Relaxed structures: Na2SnI4

In Na2SnI4, a fraction x of the I atoms was replaced by Cl. Every composition used one cell of 7 atoms with 4 of these sites, and the atoms and the lattice relaxed.

Na2SnI4 (Cmmm), relaxed in HSE06 (VASP):
{"group": "Cmmm", "cell": {"a": 9.215, "b": 13.069, "c": 4.572}, "sites": [["I", "4g", 0.2427, 0.5, 0], ["I", "4j", 0, 0.2558, 0.5], ["Na", "4e", 0.25, 0.25, 0], ["Sn", "2c", 0, 0.5, 0.5]]}

Na2SnI3Cl (Amm2), relaxed in r2SCAN (GPAW):
{"group": "Amm2", "cell": {"a": 4.503, "b": 12.141, "c": 9.225}, "sites": [["Cl", "2a", 0, 0, 0.2921], ["I", "2a", 0, 0, 0.7374], ["I", "4e", 0.5, 0.2379, 0.9936], ["Na", "4d", 0, 0.2267, 0.2423], ["Sn", "2b", 0.5, 0, 0.4986]]}

Na2SnI3Cl (Amm2), relaxed in HSE06 (VASP):
{"group": "Amm2", "cell": {"a": 4.512, "b": 12.248, "c": 9.307}, "sites": [["Cl", "2a", 0, 0, 0.2965], ["I", "2a", 0, 0, 0.7361], ["I", "4e", 0.5, 0.2408, 0.9928], ["Na", "4d", 0, 0.2248, 0.2404], ["Sn", "2b", 0.5, 0, 0.501]]}

Na2SnI2Cl2 (Cmmm), relaxed in LDA (GPAW):
{"group": "Cmmm", "cell": {"a": 8.191, "b": 12.301, "c": 4.077}, "sites": [["Cl", "4j", 0, 0.2709, 0.5], ["I", "4g", 0.2178, 0, 0], ["Na", "4e", 0.25, 0.25, 0], ["Sn", "2c", 0, 0.5, 0.5]]}

Na2SnI2Cl2 (Cmmm), relaxed in HSE06 (VASP):
{"group": "Cmmm", "cell": {"a": 8.439, "b": 12.843, "c": 4.254}, "sites": [["Cl", "4j", 0, 0.2764, 0.5], ["I", "4g", 0.2261, 0, 0], ["Na", "4e", 0.25, 0.25, 0], ["Sn", "2c", 0, 0.5, 0.5]]}

Na2SnICl3 (Amm2), relaxed in HSE06 (VASP):
{"group": "Amm2", "cell": {"a": 4.196, "b": 12.32, "c": 8.091}, "sites": [["Cl", "2a", 0, 0, 0.2629], ["Cl", "4e", 0.5, 0.231, 0.49], ["I", "2a", 0, 0, 0.7906], ["Na", "4d", 0, 0.2295, 0.2301], ["Sn", "2b", 0.5, 0, 0.5062]]}

Na2SnCl4 (Cmmm), relaxed in LDA (GPAW):
{"group": "Cmmm", "cell": {"a": 7.645, "b": 11.158, "c": 3.995}, "sites": [["Cl", "4g", 0.2447, 0, 0], ["Cl", "4j", 0, 0.2507, 0.5], ["Na", "4e", 0.25, 0.25, 0], ["Sn", "2c", 0, 0.5, 0.5]]}

Na2SnCl4 (Cmmm), relaxed in HSE06 (VASP):
{"group": "Cmmm", "cell": {"a": 8.034, "b": 11.678, "c": 4.143}, "sites": [["Cl", "4g", 0.2422, 0.5, 0], ["Cl", "4j", 0, 0.2577, 0.5], ["Na", "4e", 0.25, 0.25, 0], ["Sn", "2c", 0, 0.5, 0.5]]}
